Relaxed crystal structures

CaSO4·2H2O (C2/c), relaxed in r2SCAN+rVV10:
{"group": "C2/c", "cell": {"a": 6.224, "b": 15.018, "c": 5.647, "beta": 115.05}, "sites": [["Ca", "4e", 0, 0.1681, 0.25], ["H", "8f", 0.2366, 0.4133, 0.244], ["H", "8f", 0.2492, 0.0024, 0.5886], ["S", "4e", 0, 0.6731, 0.25], ["O", "8f", 0.0866, 0.2712, 0.5929], ["O", "8f", 0.2036, 0.3827, 0.9205], ["O", "8f", 0.2195, 0.0662, 0.5774]]}

Ca(OH)2·2H2O (Cm), relaxed in r2SCAN+rVV10:
{"group": "Cm", "cell": {"a": 15.073, "b": 3.369, "c": 3.501, "beta": 98.61}, "sites": [["Ca", "2a", 0, 0, 0], ["O", "2a", 0.5344, 0, 0.5233], ["O", "2a", 0.3847, 0, 0.9264], ["O", "2a", 0.1618, 0, 0.0735], ["O", "2a", 0.7779, 0, 0.5121], ["H", "2a", 0.5992, 0, 0.5798], ["H", "2a", 0.3587, 0, 0.1619], ["H", "4b", 0.1969, 0.2214, 0.1953], ["H", "4b", 0.3104, 0.2779, 0.6628]]}

Ca(OH)2·H2O (P21/m), relaxed in r2SCAN+rVV10:
{"group": "P2_1/m", "cell": {"a": 8.679, "b": 3.576, "c": 4.882, "beta": 99.66}, "sites": [["Ca", "2e", 0.1803, 0.25, 0.02], ["O", "2e", 0.0419, 0.75, 0.7743], ["O", "2e", 0.3159, 0.75, 0.2768], ["O", "2e", 0.3477, 0.25, 0.684], ["H", "2e", 0.048, 0.75, 0.579], ["H", "2e", 0.425, 0.75, 0.2524], ["H", "4f", 0.3374, 0.0351, 0.5507]]}

Ca(OH)2·H2O (C2/m), relaxed in r2SCAN+rVV10:
{"group": "C2/m", "cell": {"a": 15.824, "b": 3.59, "c": 5.362, "beta": 99.58}, "sites": [["Ca", "4i", 0.3475, 0, 0.0054], ["O", "4i", 0.7708, 0, 0.7844], ["O", "4i", 0.9249, 0, 0.2241], ["O", "4i", 0.4471, 0, 0.7254], ["H", "4i", 0.7669, 0, 0.6034], ["H", "4i", 0.914, 0, 0.3959], ["H", "8j", 0.4884, 0.2111, 0.7381]]}
